Relaxed structures from a DFT study of interstitial N at the coincidence interface of B20 CoSi(001) with Ti(0001)

They can include metastable forms and reference structures, such as a clean host or a free molecule. Learned potentials proposed many of the starting structures, and made any amorphous part.

A periodic cell (Co72NSi72Ti60), relaxed in r2SCAN with the first 39 atoms held:
205
Lattice="8.7644 0 0 -4.3822 13.1466 0 -0.5568 0.8516 22.4265" pbc="T T T"
Ti 0.111 4.222 18.52
Ti 4.551 6.603 18.522
Ti 4.428 11.947 18.452
Ti 4.497 1.356 18.684
Ti 0.084 9.249 18.672
Ti 2.911 4.484 18.986
Ti -1.334 6.698 18.956
Ti -2.708 9.281 19.018
Ti 7.466 1.507 19.138
Ti 1.796 1.921 19.108
Ti 3.014 9.566 19.143
Ti 6.134 4.07 19.152
Ti 1.827 7.018 19.178
Ti 1.752 12.111 19.162
Ti -1.797 12.254 19.228
Si -0.18 3.221 20.836
Si 4.22 3.202 20.804
Co 0.727 5.451 20.755
Co 5.112 5.558 20.763
Si 4.209 7.787 20.784
Co 0.681 0.978 20.904
Co 5.21 1.097 20.881
Si -0.12 7.792 20.871
Co 0.829 9.996 20.851
Co 5.079 10.062 20.914
Si 4.046 12.08 20.899
Si -0.081 12.095 21.037
Si 2.914 1.052 21.503
Si -1.48 5.448 21.462
Si 2.891 5.506 21.492
Si -1.456 9.915 21.501
Co 2.01 3.299 21.65
Co -2.36 7.752 21.628
Co 6.377 3.297 21.727
Co 2.012 7.764 21.725
Si 7.277 1.048 21.767
Si 2.903 9.891 21.763
Co -2.349 12.098 21.817
Co 1.991 12.1 21.922
Co 0.375 5.918 0.53
Co 4.763 5.946 0.515
Co 0.411 1.543 0.606
Co 4.748 1.52 0.561
Si 1.257 3.781 0.569
Si 5.624 3.79 0.575
Si 1.245 8.17 0.648
Si 5.657 8.186 0.616
Co 0.369 10.278 0.669
Co 4.772 10.348 0.682
Si -3.116 12.538 0.714
Si 1.23 12.556 0.732
Si 2.625 1.594 1.423
Co 3.498 3.73 1.448
Si -1.767 5.962 1.357
Si 2.626 5.957 1.398
Si 6.998 1.601 1.457
Co -0.882 3.728 1.465
Co -0.892 8.107 1.494
Co 3.507 8.108 1.518
Si -1.757 10.347 1.489
Si 2.629 10.351 1.547
Co -0.889 12.511 1.556
Co 3.499 12.513 1.586
Co 1.302 4.645 2.741
Co 5.678 4.652 2.732
Co 1.304 0.297 2.826
Co 5.679 0.297 2.828
Si 0.429 2.426 2.83
Si 4.802 2.426 2.823
Si 0.425 6.778 2.789
Si 4.821 6.784 2.799
Co 1.296 9.022 2.802
Co 5.681 9.029 2.794
Si 0.426 11.189 2.876
Si 4.822 11.194 2.888
Si -0.948 4.604 3.605
Si 3.444 4.6 3.611
Si -0.939 8.988 3.639
Si 3.437 0.243 3.683
Si 7.821 0.244 3.699
Co 2.576 2.471 3.7
Co 6.948 2.472 3.703
Co -1.816 6.837 3.66
Co 2.569 6.835 3.663
Si 3.453 8.987 3.659
Co -1.809 11.245 3.727
Co 2.57 11.245 3.74
Co 0.374 5.917 4.931
Co 4.766 5.919 4.943
Co 0.38 1.562 5.004
Co 4.76 1.56 5.003
Si 1.246 3.783 5.009
Si 5.624 3.785 5.019
Si 1.254 8.169 4.992
Si 5.638 8.171 5.01
Co 0.372 10.324 4.993
Co 4.767 10.326 5.004
Si -3.128 12.568 5.076
Si 1.251 12.569 5.068
Si -1.773 5.969 5.798
Si 2.624 5.963 5.787
Co -0.899 8.136 5.845
Si 2.615 1.609 5.88
Si 6.999 1.606 5.877
Co -0.896 3.731 5.881
Co 3.492 3.732 5.893
Co 3.498 8.128 5.856
Si -1.764 10.386 5.86
Si 2.638 10.38 5.855
Co -0.893 12.53 5.933
Co 3.494 12.519 5.944
Co 1.302 4.658 7.133
Si 0.425 6.81 7.118
Co 1.314 9.06 7.112
Co 1.306 0.294 7.226
Co 5.7 0.29 7.221
Co 5.67 4.658 7.162
Si 4.809 6.809 7.189
Co -3.084 9.055 7.155
Si 0.438 11.211 7.238
Si 0.427 2.43 7.275
Si 4.811 2.427 7.277
Si 4.815 11.205 7.3
Si -0.978 4.613 7.99
Si 3.437 4.631 8.038
Co 2.58 6.833 7.96
Co -1.822 6.888 7.998
Si -0.946 9.009 7.975
Si 3.469 8.999 8.012
Co 2.587 2.487 8.138
Co 2.589 11.207 8.114
Co -1.816 11.251 8.12
Si -0.939 13.379 8.102
Si 3.454 13.374 8.116
Co 6.947 2.487 8.151
Co 0.321 5.95 9.197
Co 4.763 5.95 9.343
Si 1.278 8.173 9.263
Co 0.378 10.27 9.316
Co 4.775 1.522 9.445
Si 1.231 3.85 9.447
Co 0.378 1.567 9.455
Si 5.672 8.149 9.506
Co 4.775 10.274 9.452
Si 1.267 12.481 9.512
Si 5.627 3.783 9.581
Si -3.098 12.537 9.659
Si -1.758 6.049 10.13
Si 2.384 6.035 10.141
Co 3.44 8.015 10.137
Co -0.781 8.084 10.189
Si -1.744 10.214 10.209
Si 2.618 1.56 10.284
Si 6.972 1.603 10.324
Co -0.878 3.802 10.306
Co 3.406 3.969 10.318
Si 2.542 10.232 10.302
Co 3.473 12.42 10.319
Co -0.863 12.49 10.338
Ti 5.404 5.222 11.885
Ti 0.101 5.654 11.935
Ti 1.401 8.29 11.858
Ti 0.092 0.574 12.02
Ti 4.699 2.504 11.983
Ti 1.601 3.183 12.013
Ti 0.167 10.76 11.977
Ti 4.453 8.436 12.095
Ti -3.039 11.2 12.128
Ti 1.353 13.236 12.051
N 3.62 4.095 12.324
Ti -1.42 8.508 12.401
Ti 7.43 3.187 12.513
Ti 2.909 5.958 12.586
Ti 3.036 11.136 12.627
Ti -1.378 13.545 12.561
Ti -1.547 6.296 14.153
Ti 7.264 1.07 14.306
Ti 1.232 1.564 14.35
Ti 3 3.661 14.282
Ti 1.098 6.852 14.319
Ti 2.865 8.971 14.284
Ti -3.172 9.489 14.333
Ti 5.592 4.106 14.37
Ti -1.416 11.597 14.397
Ti 1.196 12.016 14.447
Ti 0.294 4.227 14.595
Ti 4.652 6.873 14.626
Ti 4.647 1.486 14.745
Ti 0.221 9.459 14.667
Ti -4.11 12.13 14.71
Ti 2.828 5.688 16.363
Ti -1.594 8.241 16.438
Ti 7.223 3.004 16.459
Ti 2.775 10.896 16.478
Ti -1.582 13.547 16.571
Ti 1.87 3.098 16.706
Ti 6.271 5.608 16.677
Ti 0.197 6.165 16.733
Ti 1.848 8.329 16.748
Ti 0.191 0.919 16.8
Ti 4.516 3.493 16.842
Ti 4.489 8.755 16.793
Ti -2.524 10.902 16.785
Ti 1.914 13.55 16.799
Ti 0.109 11.408 16.91

A periodic cell (Co72NSi72Ti60), relaxed in r2SCAN with the first 39 atoms held:
205
Lattice="8.7644 0 0 -4.3822 13.1466 0 -0.5568 0.8516 22.4265" pbc="T T T"
Ti 0.111 4.222 18.52
Ti 4.551 6.603 18.522
Ti 4.428 11.947 18.452
Ti 4.497 1.356 18.684
Ti 0.084 9.249 18.672
Ti 2.911 4.484 18.986
Ti -1.334 6.698 18.956
Ti -2.708 9.281 19.018
Ti 7.466 1.507 19.138
Ti 1.796 1.921 19.108
Ti 3.014 9.566 19.143
Ti 6.134 4.07 19.152
Ti 1.827 7.018 19.178
Ti 1.752 12.111 19.162
Ti -1.797 12.254 19.228
Si -0.18 3.221 20.836
Si 4.22 3.202 20.804
Co 0.727 5.451 20.755
Co 5.112 5.558 20.763
Si 4.209 7.787 20.784
Co 0.681 0.978 20.904
Co 5.21 1.097 20.881
Si -0.12 7.792 20.871
Co 0.829 9.996 20.851
Co 5.079 10.062 20.914
Si 4.046 12.08 20.899
Si -0.081 12.095 21.037
Si 2.914 1.052 21.503
Si -1.48 5.448 21.462
Si 2.891 5.506 21.492
Si -1.456 9.915 21.501
Co 2.01 3.299 21.65
Co -2.36 7.752 21.628
Co 6.377 3.297 21.727
Co 2.012 7.764 21.725
Si 7.277 1.048 21.767
Si 2.903 9.891 21.763
Co -2.349 12.098 21.817
Co 1.991 12.1 21.922
Co 0.375 5.906 0.525
Co 4.763 5.935 0.512
Co 0.414 1.524 0.598
Co 4.749 1.502 0.554
Si 1.254 3.767 0.559
Si 5.621 3.777 0.566
Si 1.244 8.155 0.65
Si 5.654 8.171 0.617
Co 0.37 10.26 0.666
Co 4.771 10.33 0.682
Si -3.121 12.515 0.709
Si 1.225 12.535 0.729
Si 2.624 1.56 1.412
Si 6.994 1.569 1.447
Co 3.498 3.704 1.435
Si -1.768 5.941 1.35
Si 2.625 5.936 1.391
Co -0.881 3.703 1.451
Co -0.893 8.083 1.492
Co 3.506 8.085 1.516
Si -1.76 10.315 1.487
Si 2.624 10.321 1.545
Co -0.889 12.472 1.551
Co 3.498 12.476 1.58
Co 1.301 4.612 2.723
Co 5.676 4.619 2.717
Co 1.305 0.246 2.818
Co 5.678 0.245 2.822
Si 0.424 2.381 2.806
Si 4.799 2.381 2.802
Si 0.424 6.748 2.785
Si 4.819 6.752 2.795
Co 1.293 8.985 2.809
Co 5.679 8.991 2.8
Si 0.42 11.141 2.883
Si 4.816 11.146 2.893
Si -0.95 4.562 3.581
Si 3.443 4.558 3.588
Si 3.434 0.174 3.674
Si 7.811 0.176 3.687
Co 2.576 2.411 3.669
Co 6.945 2.414 3.675
Co -1.817 6.796 3.655
Co 2.568 6.795 3.658
Si -0.943 8.937 3.65
Si 3.446 8.936 3.668
Co -1.809 11.178 3.735
Co 2.565 11.179 3.749
Co 0.371 5.87 4.914
Co 4.764 5.871 4.931
Co 0.375 1.486 4.958
Co 4.763 1.488 4.967
Si 1.245 3.725 4.951
Si 5.624 3.728 4.974
Si 1.25 8.11 5.012
Si 5.634 8.111 5.025
Co 0.37 10.251 5.01
Co 4.758 10.254 5.013
Si -3.137 12.486 5.062
Si 1.24 12.489 5.069
Si 2.616 1.514 5.821
Si 6.985 1.515 5.834
Co -0.894 3.658 5.81
Co 3.497 3.658 5.826
Si -1.773 5.912 5.782
Si 2.626 5.906 5.77
Co -0.905 8.068 5.869
Co 3.489 8.057 5.878
Si -1.77 10.3 5.883
Si 2.622 10.295 5.882
Co -0.895 12.43 5.929
Co 3.487 12.426 5.931
Co 1.301 4.575 7.057
Co 5.677 4.578 7.105
Si 0.423 6.732 7.127
Si 0.419 2.324 7.171
Si 4.804 2.337 7.224
Si 4.806 6.733 7.207
Co 1.304 8.966 7.166
Co 5.678 8.97 7.183
Co -3.075 13.341 7.192
Co 1.293 13.34 7.215
Si 0.419 11.108 7.29
Si 4.804 11.108 7.314
Si -0.953 4.505 7.9
Si 3.45 4.543 7.935
Co 2.596 2.35 8.014
Co 6.945 2.383 8.048
Co 2.568 6.728 7.981
Co -1.83 6.781 8.013
Si -0.961 8.891 8.05
Si 3.454 8.884 8.057
Si -0.945 13.28 8.091
Si 3.42 13.269 8.071
Co -1.821 11.144 8.156
Co 2.565 11.122 8.162
Si 1.25 3.691 9.249
Co 0.352 5.803 9.179
Co 0.354 1.453 9.317
Co 4.77 5.812 9.324
Co 4.733 1.465 9.425
Si 1.248 8.006 9.357
Co 0.355 10.14 9.412
Si 5.623 3.677 9.492
Co 4.761 10.156 9.476
Si 5.683 7.992 9.642
Si 1.239 12.406 9.596
Si -3.127 12.474 9.618
Si -1.75 5.697 10.016
Co -0.799 3.61 10.135
Co 3.367 3.7 10.078
Si 6.947 1.579 10.234
Si 2.408 5.797 10.153
Co 3.44 7.846 10.186
Si 2.524 1.543 10.258
Co -0.833 7.896 10.297
Si -1.782 10.147 10.284
Si 2.565 10.144 10.306
Co 3.464 12.371 10.331
Co -0.921 12.468 10.336
Ti 0.05 0.771 11.887
Ti 1.408 3.427 11.866
Ti 0.023 5.902 11.91
Ti 1.453 8.392 11.952
Ti 4.35 8.757 12.037
Ti 0.155 10.926 12.001
Ti 4.296 2.892 12.083
Ti 5.898 6.37 12.109
Ti 1.263 13.503 12.061
Ti -3.036 11.377 12.154
Ti 7.132 3.611 12.288
N 5.313 4.518 12.423
Ti 3.354 5.641 12.441
Ti -1.353 8.656 12.498
Ti 3.004 11.32 12.572
Ti -1.421 13.58 12.552
Ti 7.247 1.288 14.241
Ti 1.357 6.82 14.249
Ti 1.22 1.635 14.307
Ti 2.822 3.758 14.333
Ti -1.349 6.532 14.336
Ti 2.903 9.157 14.341
Ti -3.157 9.581 14.347
Ti 5.467 4.37 14.401
Ti -1.407 11.666 14.429
Ti 1.203 12.158 14.428
Ti 0.155 4.261 14.504
Ti 4.666 7.037 14.646
Ti 4.593 1.624 14.715
Ti 0.289 9.513 14.677
Ti -4.134 12.239 14.688
Ti 2.897 5.722 16.41
Ti 7.186 3.079 16.479
Ti -1.553 8.344 16.497
Ti 2.769 10.962 16.495
Ti -1.591 13.604 16.565
Ti 1.827 3.145 16.691
Ti 6.277 5.67 16.718
Ti 0.24 6.173 16.701
Ti 1.86 8.357 16.734
Ti 0.158 0.963 16.772
Ti 4.496 8.802 16.807
Ti -2.538 10.965 16.794
Ti 1.888 13.617 16.769
Ti 4.499 3.525 16.888
Ti 0.111 11.449 16.907

A periodic cell (Co72NSi72Ti60), relaxed in r2SCAN with the first 39 atoms held:
205
Lattice="8.7644 0 0 -4.3822 13.1466 0 -0.5568 0.8516 22.4265" pbc="T T T"
Ti 0.111 4.222 18.52
Ti 4.551 6.603 18.522
Ti 4.428 11.947 18.452
Ti 4.497 1.356 18.684
Ti 0.084 9.249 18.672
Ti 2.911 4.484 18.986
Ti -1.334 6.698 18.956
Ti -2.708 9.281 19.018
Ti 7.466 1.507 19.138
Ti 1.796 1.921 19.108
Ti 3.014 9.566 19.143
Ti 6.134 4.07 19.152
Ti 1.827 7.018 19.178
Ti 1.752 12.111 19.162
Ti -1.797 12.254 19.228
Si -0.18 3.221 20.836
Si 4.22 3.202 20.804
Co 0.727 5.451 20.755
Co 5.112 5.558 20.763
Si 4.209 7.787 20.784
Co 0.681 0.978 20.904
Co 5.21 1.097 20.881
Si -0.12 7.792 20.871
Co 0.829 9.996 20.851
Co 5.079 10.062 20.914
Si 4.046 12.08 20.899
Si -0.081 12.095 21.037
Si 2.914 1.052 21.503
Si -1.48 5.448 21.462
Si 2.891 5.506 21.492
Si -1.456 9.915 21.501
Co 2.01 3.299 21.65
Co -2.36 7.752 21.628
Co 6.377 3.297 21.727
Co 2.012 7.764 21.725
Si 7.277 1.048 21.767
Si 2.903 9.891 21.763
Co -2.349 12.098 21.817
Co 1.991 12.1 21.922
Co 0.38 5.925 0.528
Co 4.768 5.953 0.513
Co 4.753 1.529 0.558
Co 0.415 1.552 0.603
Si 1.263 3.79 0.567
Si 5.631 3.8 0.573
Si 1.251 8.178 0.644
Si 5.663 8.194 0.612
Co 0.375 10.285 0.666
Co 4.777 10.356 0.678
Si -3.109 12.548 0.71
Si 1.236 12.567 0.726
Si 2.633 1.61 1.419
Co 3.505 3.745 1.445
Si -1.759 5.975 1.353
Si 2.634 5.969 1.396
Si 7.006 1.617 1.454
Co -0.875 3.744 1.462
Co -0.885 8.119 1.488
Co 3.515 8.12 1.514
Si -1.749 10.36 1.484
Si 2.638 10.364 1.543
Co -0.883 12.528 1.548
Co 3.506 12.529 1.58
Co 1.313 4.664 2.737
Co 5.691 4.671 2.728
Co 1.315 0.32 2.816
Co 5.69 0.32 2.817
Si 0.44 2.45 2.824
Si 4.814 2.449 2.817
Si 0.437 6.795 2.784
Si 4.833 6.801 2.793
Co 1.308 9.038 2.792
Co 5.692 9.046 2.785
Si 0.438 11.211 2.861
Si 4.835 11.215 2.875
Si -0.933 4.629 3.603
Si 3.459 4.626 3.607
Si -0.925 9.01 3.628
Si 3.466 9.01 3.648
Si 3.452 0.275 3.671
Si 7.835 0.276 3.687
Co 2.587 2.501 3.69
Co 6.961 2.502 3.696
Co -1.801 6.857 3.652
Co 2.583 6.855 3.656
Co -1.796 11.273 3.71
Co 2.582 11.274 3.723
Co 0.391 5.944 4.929
Co 4.785 5.948 4.939
Co 0.393 1.599 4.996
Co 4.778 1.598 4.994
Si 1.263 3.815 5.01
Si 5.645 3.819 5.018
Si 1.271 8.192 4.978
Si 5.657 8.197 4.995
Co 0.392 10.355 4.971
Co 4.785 10.357 4.985
Si -3.11 12.608 5.058
Si 1.27 12.61 5.052
Si -1.752 6.004 5.799
Si 2.646 5.997 5.788
Co -0.876 8.16 5.83
Co 3.52 8.156 5.839
Si -1.74 10.424 5.831
Si 2.656 10.419 5.83
Si 2.635 1.653 5.867
Si 7.017 1.652 5.872
Co -0.879 3.772 5.887
Co 3.512 3.771 5.885
Co -0.875 12.579 5.909
Co 3.508 12.567 5.924
Co 1.324 4.701 7.136
Si 0.451 6.84 7.128
Co -3.053 9.095 7.122
Co 1.339 9.093 7.08
Co 1.325 0.348 7.206
Co 5.718 0.343 7.208
Co 5.701 4.703 7.162
Si 4.838 6.85 7.192
Si 0.466 11.26 7.194
Si 0.442 2.481 7.275
Si 4.831 2.479 7.28
Si 4.842 11.259 7.25
Si -0.913 9.052 7.933
Si -0.946 4.668 8.011
Si 3.473 4.672 8.027
Co -1.793 6.931 8.002
Co 2.619 6.866 7.961
Si 3.495 9.063 7.956
Co 2.599 2.539 8.12
Co -1.784 11.312 8.056
Co 2.604 11.267 8.076
Si -0.917 13.435 8.084
Si 3.471 13.417 8.102
Co 6.963 2.54 8.156
Co 0.369 6.007 9.236
Si 1.311 8.216 9.232
Co 0.421 10.325 9.248
Co 4.793 5.995 9.348
Co 0.387 1.606 9.441
Co 4.775 1.574 9.444
Co 4.823 10.36 9.354
Si 1.268 3.903 9.487
Si 5.699 8.224 9.486
Si 1.286 12.531 9.511
Si 5.65 3.83 9.63
Si -3.074 12.602 9.613
Co 3.462 8.134 10.048
Si -1.676 10.279 10.101
Si -1.746 6.13 10.163
Si 2.502 6.077 10.196
Co -0.743 8.159 10.158
Si 2.617 1.645 10.27
Si 6.985 1.638 10.307
Co -0.86 3.838 10.302
Co 3.449 3.952 10.273
Si 2.546 10.264 10.253
Co 3.5 12.415 10.302
Co -0.853 12.536 10.325
Ti 1.439 8.211 11.829
Ti 0.12 5.584 11.928
Ti 0.21 10.756 11.929
Ti 4.484 2.681 12.042
Ti 5.512 5.236 11.979
Ti -2.988 11.197 12.01
Ti -0.018 0.507 12.056
Ti 1.38 3.048 12.061
Ti 4.329 7.971 12.137
Ti 1.338 13.337 12.057
Ti -1.463 8.454 12.351
Ti 7.348 3.143 12.501
N -3.202 9.365 12.45
Ti -1.405 13.561 12.513
Ti 2.883 5.582 12.627
Ti 3.003 11.023 12.645
Ti -1.539 6.277 14.172
Ti 7.259 1.066 14.327
Ti 1.124 6.793 14.309
Ti 2.789 8.882 14.349
Ti 1.218 1.512 14.367
Ti 2.955 3.618 14.352
Ti 5.583 4.065 14.399
Ti -3.311 9.474 14.394
Ti -1.442 11.597 14.389
Ti 1.183 12.003 14.416
Ti 0.255 4.192 14.593
Ti 0.178 9.437 14.618
Ti 4.616 1.467 14.717
Ti 4.617 6.735 14.679
Ti -4.143 12.115 14.708
Ti 2.804 5.665 16.402
Ti -1.618 8.225 16.433
Ti 7.216 2.984 16.494
Ti 2.766 10.868 16.468
Ti -1.578 13.525 16.577
Ti 1.855 3.077 16.721
Ti 6.266 5.583 16.703
Ti 0.173 6.143 16.726
Ti 0.183 0.897 16.803
Ti 1.808 8.313 16.756
Ti 4.461 8.716 16.835
Ti -2.545 10.884 16.779
Ti 1.899 13.529 16.79
Ti 4.506 3.471 16.863
Ti 0.099 11.385 16.885

A periodic cell (Co72NSi72Ti60), relaxed in r2SCAN with the first 39 atoms held:
205
Lattice="8.7644 0 0 -4.3822 13.1466 0 -0.5568 0.8516 22.4265" pbc="T T T"
Ti 0.111 4.222 18.52
Ti 4.551 6.603 18.522
Ti 4.428 11.947 18.452
Ti 4.497 1.356 18.684
Ti 0.084 9.249 18.672
Ti 2.911 4.484 18.986
Ti -1.334 6.698 18.956
Ti -2.708 9.281 19.018
Ti 7.466 1.507 19.138
Ti 1.796 1.921 19.108
Ti 3.014 9.566 19.143
Ti 6.134 4.07 19.152
Ti 1.827 7.018 19.178
Ti 1.752 12.111 19.162
Ti -1.797 12.254 19.228
Si -0.18 3.221 20.836
Si 4.22 3.202 20.804
Co 0.727 5.451 20.755
Co 5.112 5.558 20.763
Si 4.209 7.787 20.784
Co 0.681 0.978 20.904
Co 5.21 1.097 20.881
Si -0.12 7.792 20.871
Co 0.829 9.996 20.851
Co 5.079 10.062 20.914
Si 4.046 12.08 20.899
Si -0.081 12.095 21.037
Si 2.914 1.052 21.503
Si -1.48 5.448 21.462
Si 2.891 5.506 21.492
Si -1.456 9.915 21.501
Co 2.01 3.299 21.65
Co -2.36 7.752 21.628
Co 6.377 3.297 21.727
Co 2.012 7.764 21.725
Si 7.277 1.048 21.767
Si 2.903 9.891 21.763
Co -2.349 12.098 21.817
Co 1.991 12.1 21.922
Co 0.382 5.913 0.528
Co 4.77 5.942 0.514
Co 0.419 1.537 0.603
Co 4.755 1.514 0.559
Si 1.264 3.777 0.568
Si 5.631 3.787 0.574
Si 1.252 8.166 0.65
Si 5.663 8.182 0.617
Co 0.377 10.272 0.668
Co 4.779 10.342 0.681
Si -3.11 12.533 0.713
Si 1.236 12.551 0.732
Si 2.634 1.585 1.421
Co 3.508 3.722 1.446
Si -1.758 5.956 1.355
Si 2.635 5.95 1.396
Si 7.007 1.593 1.455
Co -0.871 3.72 1.463
Co -0.882 8.098 1.494
Co 3.517 8.1 1.518
Si -1.748 10.337 1.488
Si 2.638 10.342 1.546
Co -0.88 12.5 1.555
Co 3.508 12.503 1.585
Co 1.319 4.635 2.739
Co 5.695 4.642 2.73
Co 1.32 0.283 2.825
Co 5.695 0.282 2.827
Si 0.443 2.414 2.826
Si 4.817 2.414 2.818
Si 0.44 6.768 2.789
Si 4.837 6.774 2.797
Co 1.311 9.01 2.804
Co 5.696 9.017 2.796
Si 0.439 11.175 2.876
Si 4.836 11.181 2.888
Si -0.929 4.592 3.602
Si 3.463 4.587 3.607
Si -0.923 8.973 3.643
Si 3.454 0.225 3.682
Si 7.837 0.227 3.697
Co 2.593 2.454 3.693
Co 6.966 2.456 3.696
Co -1.797 6.823 3.659
Co 2.587 6.821 3.662
Si 3.469 8.971 3.662
Co -1.792 11.226 3.728
Co 2.586 11.226 3.741
Co 0.399 5.901 4.929
Co 4.791 5.904 4.939
Co 0.402 1.541 4.996
Co 4.785 1.54 4.992
Si 1.27 3.765 5
Si 5.649 3.769 5.009
Si 1.277 8.149 4.998
Si 5.661 8.153 5.013
Co 0.395 10.301 4.994
Co 4.789 10.304 5.004
Si -3.107 12.547 5.075
Si 1.271 12.547 5.066
Si 2.654 5.943 5.786
Si -1.745 5.953 5.796
Si 2.64 1.583 5.867
Si 7.023 1.586 5.867
Co -0.867 3.713 5.869
Co 3.519 3.708 5.876
Co -0.873 8.112 5.854
Co 3.521 8.102 5.861
Si -1.741 10.362 5.863
Si 2.66 10.352 5.857
Co -0.87 12.503 5.931
Co 3.517 12.493 5.938
Co 1.34 4.632 7.121
Co 5.712 4.636 7.145
Si 0.461 6.784 7.127
Co 1.344 9.028 7.126
Si 4.846 6.786 7.191
Co -3.05 9.029 7.16
Si 0.46 11.177 7.24
Co -3.049 13.416 7.223
Co 1.341 13.41 7.214
Si 0.451 2.404 7.264
Si 4.846 2.407 7.26
Si 4.842 11.177 7.301
Si -0.937 4.596 7.979
Si 3.484 4.588 8.022
Co 2.616 6.788 7.976
Co -1.785 6.858 8.01
Si -0.916 8.976 7.993
Si 3.499 8.956 8.021
Co 2.628 2.446 8.111
Co 6.973 2.47 8.123
Co -1.793 11.222 8.125
Co 2.617 11.164 8.11
Si -0.912 13.35 8.102
Si 3.482 13.339 8.098
Co 0.391 5.909 9.203
Co 4.81 5.899 9.318
Si 1.32 8.123 9.288
Co 0.408 10.233 9.325
Co 0.392 1.533 9.444
Co 4.827 1.515 9.433
Si 1.301 3.805 9.41
Co 4.81 10.229 9.442
Si 5.714 8.1 9.538
Si 1.291 12.462 9.461
Si 5.679 3.767 9.622
Si -3.076 12.528 9.681
Si -1.695 5.98 10.142
Co 3.488 7.952 10.143
Co -0.798 3.786 10.232
Si 2.486 5.931 10.181
Co -0.747 8.038 10.206
Si -1.729 10.187 10.214
Si 2.68 1.578 10.274
Si 6.994 1.604 10.295
Co 3.482 3.853 10.294
Si 2.585 10.19 10.314
Co 3.482 12.376 10.296
Co -0.84 12.452 10.324
Ti 5.395 5.322 11.924
Ti 0.251 5.697 11.93
Ti 1.424 8.26 11.882
Ti -0.072 0.607 12.017
Ti 1.498 3.106 11.983
Ti 0.139 10.702 12.006
Ti 1.204 13.149 11.973
Ti 4.734 2.578 12.085
Ti 4.418 8.454 12.107
Ti -3.09 11.2 12.106
N 6.783 1.599 12.187
Ti -1.436 8.528 12.403
Ti -1.292 3.434 12.453
Ti -1.474 13.562 12.531
Ti 2.956 5.908 12.623
Ti 2.975 11.125 12.658
Ti -1.507 6.339 14.146
Ti 7.097 1.18 14.223
Ti 1.159 1.592 14.344
Ti 2.972 3.729 14.28
Ti 1.151 6.869 14.334
Ti 2.863 8.995 14.319
Ti -3.183 9.511 14.334
Ti 5.583 4.159 14.384
Ti -1.456 11.621 14.386
Ti 1.134 12.058 14.464
Ti 0.296 4.269 14.604
Ti 4.655 6.86 14.617
Ti 0.211 9.474 14.68
Ti -4.185 12.173 14.675
Ti 4.481 1.524 14.812
Ti 2.829 5.703 16.38
Ti -1.595 8.256 16.443
Ti 7.213 3.031 16.472
Ti 2.752 10.912 16.481
Ti -1.632 13.542 16.604
Ti 1.86 3.106 16.69
Ti 6.271 5.628 16.683
Ti 0.195 6.18 16.734
Ti 0.141 0.932 16.786
Ti 1.84 8.346 16.758
Ti 4.48 8.757 16.794
Ti -2.56 10.909 16.771
Ti 1.872 13.572 16.787
Ti 4.501 3.513 16.86
Ti 0.079 11.415 16.915
